Relaxed surfaces of KTa30W4Sb4 (P4/mmm)

Miller indices refer to the conventional cell with roughly a = 4.7 Å, c = 34.4 Å. A slab's termination, or an adsorbate's site, needn't be the most stable one. Unless it was free, the lattice is the bulk crystal's, which may come from another functional.

A (001) slab (2 K, 8 Sb, 60 Ta and 8 W atoms), relaxed in r2SCAN+rVV10:
78
Lattice="6.6458 0 0 0 6.6458 0 0 0 49.8783" pbc="T T F"
K 0 0 7.936
Sb 1.673 1.673 10.432
Sb 4.973 1.673 10.432
Sb 1.673 4.973 10.432
Sb 4.973 4.973 10.432
Ta 3.323 3.323 12.15
Ta 0 0 12.16
Ta 3.323 0 12.157
Ta 0 3.323 12.157
Ta 1.662 1.662 13.661
Ta 4.984 1.662 13.661
Ta 1.662 4.984 13.661
Ta 4.984 4.984 13.661
Ta 0 0 15.268
Ta 3.323 0 15.27
Ta 0 3.323 15.27
Ta 3.323 3.323 15.271
Ta 1.662 1.662 16.938
Ta 4.984 1.662 16.938
Ta 1.662 4.984 16.938
Ta 4.984 4.984 16.938
Ta 0 0 18.55
Ta 3.323 0 18.55
Ta 0 3.323 18.55
Ta 3.323 3.323 18.55
Ta 1.661 1.661 20.171
Ta 4.984 1.661 20.171
Ta 1.661 4.984 20.171
Ta 4.984 4.984 20.171
Ta 0 0 21.842
Ta 3.323 0 21.842
Ta 0 3.323 21.842
Ta 3.323 3.323 21.842
W 1.662 1.662 23.359
W 4.984 1.662 23.359
W 1.662 4.984 23.359
W 4.984 4.984 23.359
Ta 0 0 24.939
Ta 3.323 0 24.939
Ta 0 3.323 24.939
Ta 3.323 3.323 24.939
W 1.661 1.661 26.519
W 4.984 1.661 26.519
W 1.661 4.984 26.519
W 4.984 4.984 26.519
Ta 0 0 28.036
Ta 3.323 0 28.037
Ta 0 3.323 28.037
Ta 3.323 3.323 28.037
Ta 1.662 1.662 29.708
Ta 4.984 1.662 29.708
Ta 1.662 4.984 29.708
Ta 4.984 4.984 29.708
Ta 0 0 31.328
Ta 3.323 0 31.328
Ta 0 3.323 31.328
Ta 3.323 3.323 31.329
Ta 1.661 1.661 32.94
Ta 4.985 1.661 32.94
Ta 1.661 4.985 32.94
Ta 4.985 4.985 32.94
Ta 0 0 34.607
Ta 3.323 0 34.608
Ta 0 3.323 34.608
Ta 3.323 3.323 34.61
Ta 1.661 1.661 36.217
Ta 4.985 1.661 36.217
Ta 1.661 4.985 36.217
Ta 4.985 4.985 36.217
Ta 0 0 37.729
Ta 3.323 0 37.722
Ta 0 3.323 37.722
Ta 3.323 3.323 37.718
Sb 1.65 1.65 39.446
Sb 4.996 1.65 39.446
Sb 1.65 4.996 39.446
Sb 4.996 4.996 39.446
K 3.323 3.323 41.943

A (100) slab (3 K, 12 Sb, 90 Ta and 12 W atoms), relaxed in r2SCAN+rVV10 with the first 39 atoms held:
117
Lattice="4.6993 0 0 0 34.3183 0 0 0 27.3083" pbc="T T F"
Ta 0 0 12.479
W 2.35 1.581 12.479
Ta 0 3.097 12.479
Ta 2.35 4.771 12.479
Ta 0 6.386 12.479
Ta 2.35 8.003 12.479
Ta 0 9.676 12.479
Ta 2.35 11.284 12.479
Ta 0 12.796 12.479
Sb 2.35 14.478 12.479
K 0 17.159 12.479
Sb 2.35 19.84 12.479
Ta 0 21.523 12.479
Ta 2.35 23.035 12.479
Ta 0 24.643 12.479
Ta 2.35 26.316 12.479
Ta 0 27.932 12.479
Ta 2.35 29.548 12.479
Ta 0 31.221 12.479
W 2.35 32.738 12.479
Ta 2.35 0 14.829
W 0 1.581 14.829
Ta 2.35 3.097 14.829
Ta 0 4.771 14.829
Ta 2.35 6.386 14.829
Ta 0 8.003 14.829
Ta 2.35 9.676 14.829
Ta 0 11.284 14.829
Ta 2.35 12.792 14.829
Sb 0 14.478 14.829
Sb 0 19.84 14.829
Ta 2.35 21.526 14.829
Ta 0 23.035 14.829
Ta 2.35 24.642 14.829
Ta 0 26.316 14.829
Ta 2.35 27.933 14.829
Ta 0 29.548 14.829
Ta 2.35 31.222 14.829
W 0 32.738 14.829
Sb 2.35 13.678 6.773
Sb 2.35 20.64 6.773
K 0 17.159 7.43
Ta 0 12.544 7.7
Ta 0 21.774 7.7
Ta 2.35 10.996 7.766
Ta 2.35 23.322 7.766
Ta 2.35 4.733 7.915
Ta 0 6.317 7.894
Ta 2.35 7.878 7.909
Ta 0 9.525 7.877
Ta 0 24.794 7.877
Ta 2.35 26.44 7.909
Ta 0 28.001 7.894
Ta 2.35 29.586 7.915
Ta 0 0 7.994
W 2.35 1.561 7.976
Ta 0 3.042 7.951
Ta 0 31.276 7.951
W 2.35 32.757 7.976
Sb 0 14.349 9.907
Sb 0 19.97 9.907
Ta 2.35 12.783 9.951
Ta 2.35 21.535 9.951
Ta 0 11.224 10.105
Ta 0 23.095 10.105
Ta 2.35 0 10.211
W 0 1.578 10.197
Ta 2.35 3.109 10.191
Ta 0 4.757 10.174
Ta 2.35 6.36 10.185
Ta 0 7.963 10.172
Ta 2.35 9.602 10.174
Ta 2.35 24.716 10.174
Ta 0 26.355 10.172
Ta 2.35 27.959 10.185
Ta 0 29.561 10.174
Ta 2.35 31.209 10.191
W 0 32.741 10.197
Ta 0 0 17.096
W 2.35 1.576 17.11
Ta 0 3.105 17.116
Ta 2.35 4.748 17.129
Ta 0 6.346 17.118
Ta 2.35 7.942 17.129
Ta 0 9.576 17.12
Ta 0 24.742 17.12
Ta 2.35 26.377 17.129
Ta 0 27.972 17.118
Ta 2.35 29.571 17.129
Ta 0 31.213 17.116
W 2.35 32.742 17.11
Ta 2.35 11.194 17.209
Ta 2.35 23.124 17.209
Ta 0 12.749 17.364
Ta 0 21.57 17.364
Sb 2.35 14.295 17.45
K 0 17.159 17.548
Sb 2.35 20.023 17.45
Ta 2.35 0 19.317
W 0 1.557 19.335
W 0 32.761 19.335
Ta 2.35 3.036 19.361
Ta 0 4.72 19.401
Ta 2.35 6.287 19.419
Ta 0 7.84 19.402
Ta 2.35 9.469 19.44
Ta 2.35 24.849 19.44
Ta 0 26.478 19.402
Ta 2.35 28.031 19.419
Ta 0 29.598 19.401
Ta 2.35 31.282 19.361
Ta 0 10.913 19.534
Ta 0 23.405 19.534
Ta 2.35 12.473 19.639
Ta 2.35 21.845 19.639
Sb 0 13.528 20.606
Sb 0 20.791 20.606

A (001) slab (1 K, 4 Sb, 30 Ta and 4 W atoms), relaxed in r2SCAN+rVV10 with the first 30 atoms held:
39
Lattice="4.6993 0 0 0 4.6993 0 0 0 47.1972" pbc="T T F"
Ta 0 0 12.583
Ta 2.35 2.35 12.582
Ta 2.35 0 14.255
Ta 0 2.35 14.255
Ta 0 0 15.872
Ta 2.35 2.35 15.872
Ta 2.35 0 17.487
Ta 0 2.35 17.487
Ta 0 0 19.161
Ta 2.35 2.35 19.161
W 2.35 0 20.678
W 0 2.35 20.678
Ta 0 0 22.258
Ta 2.35 2.35 22.258
W 2.35 0 23.839
W 0 2.35 23.839
Ta 0 0 25.355
Ta 2.35 2.35 25.355
Ta 2.35 0 27.029
Ta 0 2.35 27.029
Ta 0 0 28.644
Ta 2.35 2.35 28.644
Ta 2.35 0 30.261
Ta 0 2.35 30.261
Ta 0 0 31.934
Ta 2.35 2.35 31.934
Ta 2.35 0 33.542
Ta 0 2.35 33.542
Ta 0 0 35.054
Ta 2.35 2.35 35.05
Sb 2.35 0 7.809
Sb 0 2.35 7.809
Ta 0 0 9.447
Ta 2.35 2.35 9.447
Ta 2.35 0 10.967
Ta 0 2.35 10.967
Sb 2.35 0 36.732
Sb 0 2.35 36.732
K 0 0 39.267

A (101) slab (3 K, 12 Sb, 90 Ta and 12 W atoms), relaxed in r2SCAN+rVV10 with the first 60 atoms held:
117
Lattice="4.6993 0 0 0 34.6386 0 0 0 31.128" pbc="T T F"
K 0 16.363 12.072
Ta 2.35 33.682 12.072
W 0 0.61 12.287
Sb 2.35 19.019 12.436
Ta 2.35 2.112 12.492
Ta 0 3.77 12.719
Ta 0 20.686 12.664
Ta 2.35 5.37 12.938
Ta 2.35 22.184 12.869
Ta 0 23.777 13.087
Ta 0 6.972 13.158
Ta 2.35 25.435 13.314
Ta 2.35 8.63 13.385
Ta 0 27.037 13.534
Ta 0 10.223 13.603
Ta 2.35 11.717 13.808
Ta 2.35 28.637 13.753
Sb 0 13.388 14.036
Ta 0 30.295 13.98
W 2.35 31.798 14.186
Ta 0 33.363 14.4
W 2.35 0.291 14.614
Ta 0 1.794 14.82
Sb 0 18.7 14.764
Ta 2.35 3.451 15.047
Ta 2.35 20.371 14.993
Ta 0 21.866 15.197
Ta 0 5.052 15.266
Ta 2.35 23.458 15.415
Ta 2.35 6.654 15.486
Ta 0 25.116 15.642
Ta 0 8.311 15.713
Ta 2.35 9.904 15.931
Ta 2.35 26.718 15.862
Ta 0 11.402 16.136
Ta 0 28.318 16.081
Ta 2.35 29.977 16.308
Sb 2.35 13.069 16.364
W 0 31.479 16.514
K 0 15.725 16.728
Ta 2.35 33.045 16.728
W 0 34.611 16.942
Ta 2.35 1.474 17.148
Sb 2.35 18.382 17.092
Ta 0 20.048 17.32
Ta 0 3.133 17.375
Ta 2.35 21.547 17.525
Ta 2.35 4.733 17.594
Ta 0 23.14 17.743
Ta 0 6.335 17.814
Ta 2.35 7.993 18.041
Ta 2.35 24.797 17.97
Ta 0 26.399 18.19
Ta 0 9.585 18.259
Ta 2.35 27.999 18.409
Ta 2.35 11.08 18.463
Ta 0 29.657 18.636
Sb 0 12.75 18.692
W 2.35 31.16 18.841
Ta 0 32.726 19.056
Sb 2.35 20.796 6.808
Ta 0 21.673 7.93
Ta 2.35 23.206 8.266
Ta 0 24.615 8.544
Ta 2.35 26.219 8.806
Ta 0 27.763 8.997
Ta 2.35 29.302 9.222
Ta 0 30.964 9.489
W 2.35 32.426 9.688
Sb 0 19.591 9.848
Ta 0 33.977 9.904
W 2.35 0.898 10.091
Ta 2.35 21.08 10.154
Ta 0 2.373 10.286
Ta 2.35 4.07 10.502
Ta 0 22.603 10.523
Ta 0 5.658 10.711
Sb 2.35 13.215 10.817
Ta 2.35 24.193 10.838
Ta 2.35 7.238 10.939
Ta 0 25.812 11.043
Ta 0 8.897 11.165
Ta 2.35 10.393 11.278
Ta 2.35 27.39 11.274
Ta 0 11.962 11.536
Ta 0 28.973 11.477
Ta 2.35 30.603 11.705
W 0 32.118 11.905
W 2.35 34.291 19.223
Ta 0 1.168 19.423
Ta 2.35 19.812 19.602
Ta 2.35 2.799 19.652
Ta 0 4.384 19.855
Ta 0 21.378 19.851
Ta 2.35 22.872 19.961
Ta 2.35 5.964 20.085
Ta 0 24.534 20.189
Ta 0 7.586 20.299
Sb 0 18.573 20.363
Ta 2.35 26.113 20.419
Ta 2.35 9.178 20.604
Ta 0 27.698 20.627
Ta 2.35 29.396 20.841
Ta 0 10.691 20.972
W 0 30.873 21.036
Ta 2.35 32.433 21.223
Sb 2.35 12.225 21.272
K 0 14.992 21.409
W 0 33.986 21.44
Ta 2.35 0.808 21.639
Ta 0 2.47 21.903
Ta 2.35 4.018 22.131
Ta 0 5.558 22.324
Ta 2.35 7.165 22.582
Ta 0 8.584 22.872
Ta 2.35 10.115 23.187
Sb 0 11.028 24.289

A (101) slab (5 K, 20 Sb, 150 Ta and 20 W atoms), relaxed in r2SCAN+rVV10 with the first 60 atoms held:
195
Lattice="4.6993 0 0 0 34.6386 0 0 0 40.4398" pbc="T T F"
K 0 15.725 16.728
Ta 2.35 33.045 16.728
W 0 34.611 16.942
Ta 2.35 1.474 17.148
Sb 2.35 18.382 17.092
Ta 0 20.048 17.32
Ta 0 3.133 17.375
Ta 2.35 21.547 17.525
Ta 2.35 4.733 17.594
Ta 0 23.14 17.743
Ta 0 6.335 17.814
Ta 2.35 7.993 18.041
Ta 2.35 24.797 17.97
Ta 0 26.399 18.19
Ta 0 9.585 18.259
Ta 2.35 27.999 18.409
Ta 2.35 11.08 18.463
Ta 0 29.657 18.636
Sb 0 12.75 18.692
W 2.35 31.16 18.841
Ta 0 32.726 19.056
W 2.35 34.292 19.27
Sb 0 18.063 19.42
Ta 0 1.156 19.476
Ta 2.35 19.733 19.648
Ta 2.35 2.814 19.703
Ta 0 4.414 19.922
Ta 0 21.228 19.853
Ta 2.35 6.016 20.142
Ta 2.35 22.82 20.071
Ta 0 24.479 20.298
Ta 0 7.673 20.369
Ta 2.35 26.08 20.518
Ta 2.35 9.267 20.587
Ta 0 27.681 20.737
Ta 0 10.765 20.792
Sb 2.35 12.432 21.02
Ta 2.35 29.339 20.964
W 0 30.841 21.169
K 0 15.088 21.384
Ta 2.35 32.407 21.384
W 0 33.973 21.598
Sb 2.35 17.744 21.748
Ta 2.35 0.837 21.804
Ta 0 2.495 22.031
Ta 0 19.411 21.976
Ta 2.35 20.909 22.181
Ta 2.35 4.095 22.25
Ta 0 22.502 22.399
Ta 0 5.697 22.47
Ta 2.35 24.16 22.626
Ta 2.35 7.355 22.697
Ta 0 25.761 22.845
Ta 0 8.948 22.915
Ta 2.35 10.442 23.119
Ta 2.35 27.362 23.065
Sb 0 12.113 23.348
Ta 0 29.02 23.292
W 2.35 30.522 23.497
Ta 0 32.088 23.712
Sb 2.35 21.099 6.556
Ta 0 21.916 7.727
Ta 2.35 23.408 8.163
Ta 0 24.791 8.509
Ta 2.35 26.349 8.84
Ta 0 27.85 9.068
Ta 2.35 29.359 9.318
Sb 0 19.727 9.507
Ta 0 30.98 9.608
W 2.35 32.433 9.826
Ta 2.35 21.205 9.92
Ta 0 33.959 10.05
W 2.35 0.859 10.227
Ta 0 2.325 10.398
Sb 2.35 12.933 10.422
Ta 0 22.696 10.395
Ta 2.35 3.993 10.568
Ta 0 5.558 10.738
Ta 2.35 24.257 10.804
Ta 2.35 7.086 10.941
Ta 0 8.707 11.09
Ta 2.35 10.172 11.139
Ta 0 25.852 11.091
Ta 0 11.712 11.23
K 0 16.187 11.396
Ta 2.35 27.411 11.366
Ta 0 28.971 11.597
Ta 2.35 30.591 11.83
W 0 32.1 12.037
Sb 2.35 19.153 12.11
Ta 2.35 33.66 12.251
W 0 0.584 12.439
Ta 0 20.658 12.378
Ta 2.35 2.101 12.626
Ta 2.35 22.162 12.732
Ta 0 3.739 12.822
Ta 2.35 5.32 13.031
Ta 0 23.754 13.049
Ta 0 6.908 13.208
Ta 2.35 8.528 13.395
Ta 2.35 25.387 13.363
Ta 0 10.141 13.496
Ta 2.35 11.707 13.493
Sb 0 13.263 13.612
Ta 0 26.99 13.635
Ta 2.35 28.609 13.871
Ta 0 30.267 14.107
W 2.35 31.777 14.294
Ta 0 33.346 14.506
Sb 0 18.749 14.631
W 2.35 0.282 14.694
Ta 0 1.793 14.893
Ta 2.35 20.304 14.867
Ta 2.35 3.451 15.106
Ta 0 21.809 15.111
Ta 0 5.065 15.319
Ta 2.35 23.404 15.382
Ta 2.35 6.676 15.519
Ta 0 8.332 15.703
Ta 0 25.044 15.657
Ta 2.35 9.938 15.875
Ta 2.35 26.658 15.898
Ta 0 11.469 16.009
Ta 0 28.287 16.136
Sb 2.35 12.991 16.193
Ta 2.35 29.953 16.363
W 0 31.47 16.566
W 2.35 33.664 23.875
Ta 0 0.542 24.079
Sb 0 17.512 24.249
Ta 2.35 2.209 24.305
Ta 2.35 19.024 24.445
Ta 0 3.836 24.542
Ta 0 20.558 24.571
Ta 2.35 22.164 24.739
Ta 2.35 5.448 24.785
Ta 0 23.819 24.923
Ta 0 7.088 25.058
Ta 2.35 25.431 25.121
Ta 2.35 8.679 25.321
Ta 0 27.045 25.335
Ta 2.35 28.704 25.546
Ta 0 10.179 25.562
W 0 30.215 25.746
Sb 2.35 11.741 25.784
Ta 2.35 31.791 25.934
K 0 14.487 26.131
W 0 33.361 26.147
Ta 2.35 0.233 26.336
Ta 0 1.892 26.574
Ta 2.35 3.507 26.812
Sb 2.35 17.231 26.886
Ta 0 18.792 26.964
Ta 2.35 20.357 26.956
Ta 0 5.109 27.083
Ta 0 21.97 27.051
Ta 2.35 23.593 27.232
Ta 2.35 6.745 27.393
Ta 0 25.181 27.409
Ta 2.35 26.761 27.616
Ta 0 8.332 27.704
Ta 0 28.398 27.814
Ta 2.35 9.835 28.043
W 2.35 29.916 28.001
Ta 0 31.479 28.189
Sb 0 11.336 28.293
W 2.35 33.04 28.404
Ta 0 34.549 28.613
Ta 2.35 1.532 28.849
Ta 0 3.096 29.081
Ta 2.35 18.802 29.246
Ta 0 20.339 29.312
Ta 2.35 4.658 29.356
Ta 2.35 21.803 29.358
Ta 0 23.423 29.504
Ta 0 6.257 29.646
Ta 2.35 24.946 29.706
Ta 0 26.509 29.874
Ta 2.35 7.824 30.041
Ta 2.35 28.176 30.042
Sb 0 17.601 30.093
W 0 29.642 30.213
Ta 2.35 31.181 30.39
Ta 0 9.313 30.507
W 0 32.709 30.615
Ta 2.35 34.163 30.834
Sb 2.35 10.836 30.917
K 0 13.681 30.893
Ta 0 1.149 31.123
Ta 2.35 2.664 31.376
Ta 0 4.167 31.605
Ta 2.35 5.733 31.929
Ta 0 7.124 32.282
Ta 2.35 8.623 32.692
Sb 0 9.467 33.849

A (201) slab (5 K, 20 Sb, 150 Ta and 20 W atoms), relaxed in r2SCAN+rVV10 with the first 70 atoms held:
195
Lattice="4.6993 0 0 0 68.7973 0 0 0 27.0977" pbc="T T F"
Ta 0 2.769 11.508
Ta 2.35 37.167 11.508
Ta 2.35 4.438 11.622
Ta 0 38.837 11.622
Ta 0 6.05 11.732
Ta 2.35 40.448 11.732
Ta 2.35 7.663 11.843
Ta 0 42.062 11.843
Ta 0 9.332 11.957
Ta 2.35 43.731 11.957
Ta 2.35 10.936 12.067
Ta 0 45.335 12.067
Ta 0 12.445 12.17
Ta 2.35 46.84 12.17
Sb 2.35 14.123 12.285
Sb 0 48.522 12.285
K 0 16.798 12.468
Sb 2.35 19.473 12.651
Sb 0 53.872 12.651
Ta 0 21.151 12.766
Ta 2.35 55.554 12.767
Ta 2.35 22.66 12.87
Ta 0 57.059 12.87
Ta 0 24.264 12.98
Ta 2.35 58.662 12.979
Ta 2.35 25.933 13.094
Ta 0 60.332 13.094
Ta 0 27.546 13.204
Ta 2.35 61.945 13.204
Ta 2.35 29.158 13.315
Ta 0 63.556 13.315
Ta 0 30.827 13.429
Ta 2.35 65.226 13.429
W 2.35 32.34 13.532
W 0 66.739 13.532
Ta 0 33.917 13.64
Ta 2.35 68.316 13.64
W 0 1.095 13.748
W 2.35 35.494 13.748
Ta 2.35 2.608 13.852
Ta 0 37.007 13.852
Ta 0 4.278 13.966
Ta 2.35 38.677 13.966
Ta 2.35 5.889 14.077
Ta 0 40.288 14.077
Ta 0 7.502 14.187
Ta 2.35 41.901 14.187
Ta 2.35 9.172 14.301
Ta 0 43.57 14.301
Ta 0 10.776 14.411
Ta 2.35 45.174 14.411
Ta 2.35 12.281 14.514
Ta 0 46.683 14.514
Sb 0 13.963 14.629
Sb 2.35 48.361 14.629
K 0 51.036 14.812
Sb 0 19.312 14.996
Sb 2.35 53.711 14.996
Ta 2.35 20.995 15.111
Ta 0 55.389 15.111
Ta 0 22.499 15.214
Ta 2.35 56.898 15.214
Ta 2.35 24.103 15.324
Ta 0 58.502 15.324
Ta 0 25.773 15.438
Ta 2.35 60.171 15.438
Ta 2.35 27.386 15.548
Ta 0 61.784 15.548
Ta 0 28.997 15.659
Ta 2.35 63.396 15.659
Sb 2.35 20.696 6.987
Sb 0 55.198 6.956
K 0 17.882 7.323
Ta 0 21.763 8.02
Ta 2.35 56.177 7.994
Ta 2.35 23.287 8.183
Ta 0 57.73 8.208
Ta 0 24.738 8.4
Ta 2.35 59.162 8.403
Ta 2.35 26.381 8.551
Ta 0 27.926 8.636
Ta 0 60.79 8.559
Ta 2.35 62.344 8.641
Ta 2.35 29.506 8.764
Ta 0 63.908 8.765
Ta 0 31.184 8.92
Ta 2.35 65.588 8.919
Sb 0 13.716 9.035
W 2.35 32.657 9.04
W 0 67.063 9.039
Sb 2.35 48.131 9.075
W 0 1.38 9.228
Ta 0 34.217 9.159
W 2.35 35.775 9.229
Ta 2.35 68.619 9.158
Ta 2.35 2.866 9.313
Ta 0 37.261 9.313
Ta 0 4.582 9.4
Ta 2.35 38.976 9.401
Ta 2.35 6.19 9.504
Ta 0 40.59 9.507
Ta 0 7.783 9.619
Ta 2.35 42.182 9.619
Ta 2.35 9.448 9.728
Ta 0 10.949 9.737
Ta 0 43.847 9.727
Ta 2.35 45.35 9.735
K 0 51.199 9.783
Ta 2.35 12.536 9.878
Ta 0 46.929 9.887
Sb 2.35 54.204 10.049
Sb 0 19.807 10.122
Ta 2.35 21.349 10.233
Ta 0 55.742 10.24
Ta 0 22.894 10.508
Ta 2.35 57.295 10.503
Ta 2.35 24.501 10.69
Ta 0 58.906 10.705
Ta 0 26.137 10.79
Ta 2.35 60.546 10.796
Ta 2.35 27.736 10.916
Ta 0 62.141 10.921
Ta 0 29.327 11.021
Ta 2.35 63.732 11.024
Ta 2.35 30.972 11.146
Ta 0 65.376 11.146
W 0 32.501 11.252
W 2.35 66.902 11.252
Ta 2.35 34.073 11.369
Ta 0 68.474 11.369
W 2.35 1.252 11.453
W 0 35.648 11.453
Ta 2.35 30.647 15.722
Ta 0 65.046 15.722
W 0 32.179 15.817
W 2.35 66.578 15.817
Ta 2.35 33.754 15.905
Ta 0 68.154 15.905
W 2.35 0.929 16.025
W 0 35.326 16.024
Ta 0 2.457 16.134
Ta 2.35 36.853 16.135
Ta 2.35 4.101 16.257
Ta 0 38.496 16.255
Ta 0 5.692 16.361
Ta 2.35 40.085 16.359
Ta 2.35 7.288 16.487
Ta 0 41.678 16.485
Ta 0 8.928 16.576
Ta 2.35 43.315 16.569
Ta 2.35 10.539 16.778
Ta 0 44.922 16.78
Ta 0 12.092 17.041
Ta 2.35 46.477 17.042
Sb 2.35 13.631 17.232
Sb 0 47.982 17.248
Ta 0 20.906 17.394
Ta 2.35 55.306 17.399
K 0 16.628 17.489
Ta 2.35 22.483 17.546
Ta 0 56.912 17.542
Ta 0 23.988 17.552
Ta 2.35 58.4 17.555
Ta 2.35 25.655 17.663
Ta 0 60.055 17.662
Ta 0 27.24 17.776
Ta 2.35 61.649 17.775
Ta 2.35 28.862 17.869
Ta 0 63.261 17.869
Ta 0 30.565 17.956
W 2.35 32.04 18.026
Ta 2.35 64.965 17.956
W 0 66.442 18.026
Ta 0 33.603 18.116
Ta 2.35 68.003 18.115
W 0 0.763 18.236
Sb 2.35 19.703 18.204
W 2.35 35.157 18.237
Sb 0 54.161 18.228
Ta 2.35 2.239 18.358
Ta 0 36.633 18.358
Ta 0 3.922 18.515
Ta 2.35 38.315 18.519
Ta 2.35 5.488 18.64
Ta 0 39.872 18.643
Ta 0 7.042 18.721
Ta 2.35 41.427 18.723
Ta 2.35 8.672 18.877
Ta 0 43.052 18.882
Ta 0 10.104 19.072
Ta 2.35 44.477 19.067
Ta 2.35 11.656 19.286
Ta 0 46.032 19.299
Sb 0 12.636 20.324
Sb 2.35 46.982 20.355

A (201) slab (5 K, 20 Sb, 150 Ta and 20 W atoms), relaxed in r2SCAN+rVV10 with the first 83 atoms held:
195
Lattice="4.6993 0 0 0 68.7973 0 0 0 29.2587" pbc="T T F"
Sb 2.35 14.123 12.102
Sb 0 48.522 12.102
K 0 16.798 12.285
Sb 2.35 19.473 12.468
Sb 0 53.872 12.468
Ta 0 21.151 12.583
Ta 2.35 55.554 12.583
Ta 2.35 22.66 12.687
Ta 0 57.059 12.687
Ta 0 24.264 12.796
Ta 2.35 58.662 12.796
Ta 2.35 25.933 12.911
Ta 0 60.332 12.911
Ta 0 27.546 13.021
Ta 2.35 61.945 13.021
Ta 2.35 29.158 13.131
Ta 0 63.556 13.131
Ta 0 30.827 13.246
Ta 2.35 65.226 13.246
W 2.35 32.34 13.349
W 0 66.739 13.349
Ta 0 33.917 13.457
Ta 2.35 68.316 13.457
W 0 1.095 13.565
W 2.35 35.494 13.565
Ta 2.35 2.608 13.669
Ta 0 37.007 13.669
Ta 0 4.278 13.783
Ta 2.35 38.677 13.783
Ta 2.35 5.889 13.893
Ta 0 40.288 13.893
Ta 0 7.502 14.004
Ta 2.35 41.901 14.004
Ta 2.35 9.172 14.118
Ta 0 43.57 14.118
Ta 0 10.776 14.228
Ta 2.35 45.174 14.228
Ta 2.35 12.281 14.331
Ta 0 46.683 14.331
Sb 0 13.963 14.446
Sb 2.35 48.361 14.446
K 0 51.036 14.629
Sb 0 19.312 14.812
Sb 2.35 53.711 14.812
Ta 2.35 20.995 14.928
Ta 0 55.389 14.927
Ta 0 22.499 15.031
Ta 2.35 56.898 15.031
Ta 2.35 24.103 15.14
Ta 0 58.502 15.141
Ta 0 25.773 15.255
Ta 2.35 60.171 15.255
Ta 2.35 27.386 15.365
Ta 0 61.784 15.365
Ta 0 28.997 15.476
Ta 2.35 63.396 15.476
Ta 2.35 30.667 15.59
Ta 0 65.065 15.59
W 0 32.18 15.693
W 2.35 66.578 15.693
Ta 2.35 33.757 15.801
Ta 0 68.155 15.801
W 2.35 0.935 15.909
W 0 35.334 15.909
Ta 0 2.448 16.013
Ta 2.35 36.846 16.013
Ta 2.35 4.118 16.127
Ta 0 38.516 16.127
Ta 0 5.729 16.238
Ta 2.35 40.127 16.238
Ta 2.35 7.342 16.348
Ta 0 41.741 16.348
Ta 0 9.011 16.462
Ta 2.35 43.41 16.462
Ta 2.35 10.615 16.572
Ta 0 45.014 16.572
Ta 0 12.124 16.675
Ta 2.35 46.519 16.675
Sb 2.35 13.802 16.79
Sb 0 48.201 16.79
K 0 16.477 16.974
Sb 2.35 19.152 17.157
Sb 0 53.551 17.157
Sb 2.35 20.869 6.734
Ta 0 21.819 7.795
Ta 2.35 23.371 8.027
Ta 0 24.797 8.209
Ta 2.35 26.418 8.361
Ta 0 27.971 8.45
Ta 2.35 29.527 8.575
Ta 0 31.21 8.73
Sb 2.35 48.085 8.831
W 2.35 32.685 8.857
Ta 0 34.238 8.983
W 2.35 35.797 9.071
Ta 0 37.275 9.149
Ta 2.35 38.975 9.234
Ta 0 40.564 9.322
Sb 2.35 54.667 9.36
Ta 2.35 42.142 9.451
Ta 2.35 45.306 9.542
Ta 0 43.811 9.553
Ta 0 46.89 9.675
K 0 51.333 9.677
Sb 0 19.868 9.846
Ta 2.35 21.374 10.055
Ta 0 22.92 10.318
Ta 0 55.762 10.309
Ta 2.35 57.351 10.371
Ta 2.35 24.529 10.524
Ta 0 26.157 10.621
Ta 0 58.836 10.584
Ta 2.35 27.748 10.742
Ta 2.35 60.507 10.693
Ta 0 29.344 10.839
Ta 0 62.114 10.791
Ta 2.35 63.71 10.916
Ta 2.35 30.981 10.963
Ta 0 65.412 11.041
W 0 32.507 11.074
Ta 2.35 34.08 11.195
W 2.35 66.901 11.151
W 0 35.655 11.289
Ta 0 68.465 11.27
W 2.35 1.236 11.368
Ta 2.35 37.183 11.386
Ta 0 2.727 11.458
Ta 0 38.832 11.478
Ta 2.35 4.425 11.569
Ta 2.35 40.435 11.598
Ta 0 6.052 11.667
Ta 0 42.039 11.692
Ta 2.35 7.642 11.783
Ta 2.35 43.687 11.809
Ta 2.35 46.889 11.837
Ta 0 9.367 11.894
Ta 0 45.311 11.888
Ta 2.35 10.934 11.951
Ta 0 12.446 12.006
Ta 2.35 55.231 17.256
Ta 0 56.745 17.311
Ta 0 20.801 17.422
Ta 2.35 22.377 17.37
Ta 0 24.004 17.439
Ta 2.35 58.307 17.364
Ta 0 60.032 17.478
Ta 2.35 25.65 17.564
Ta 2.35 61.622 17.592
Ta 0 27.249 17.655
Ta 0 63.248 17.69
Ta 2.35 28.851 17.778
Ta 2.35 64.947 17.801
Ta 0 30.496 17.874
W 0 66.437 17.891
W 2.35 32.023 17.97
Ta 2.35 68.007 17.989
W 0 0.772 18.108
Ta 0 33.597 18.064
Ta 2.35 2.261 18.218
W 2.35 35.17 18.186
Ta 0 3.965 18.344
Ta 0 36.696 18.295
Ta 2.35 38.335 18.421
Ta 2.35 5.55 18.466
Ta 0 39.932 18.517
Ta 0 7.163 18.563
Ta 2.35 41.523 18.638
Ta 2.35 8.825 18.674
Ta 0 43.155 18.743
Ta 0 10.29 18.88
Ta 2.35 44.764 18.941
Ta 2.35 11.902 18.956
Ta 0 46.3 19.202
K 0 50.596 19.299
Sb 2.35 47.848 19.408
Ta 2.35 20.81 19.587
Ta 0 22.427 19.708
Ta 2.35 23.895 19.706
Ta 0 25.553 19.806
Sb 0 12.933 19.921
Ta 2.35 27.136 19.94
Ta 0 28.704 20.029
Ta 2.35 30.405 20.111
W 0 31.886 20.188
Ta 2.35 33.442 20.276
W 0 34.998 20.403
Sb 0 19.69 20.465
Ta 2.35 36.471 20.529
Ta 0 38.151 20.682
Ta 2.35 39.716 20.809
Ta 0 41.264 20.899
Ta 2.35 42.886 21.048
Ta 0 44.322 21.241
Ta 2.35 45.869 21.454
Sb 0 46.852 22.495
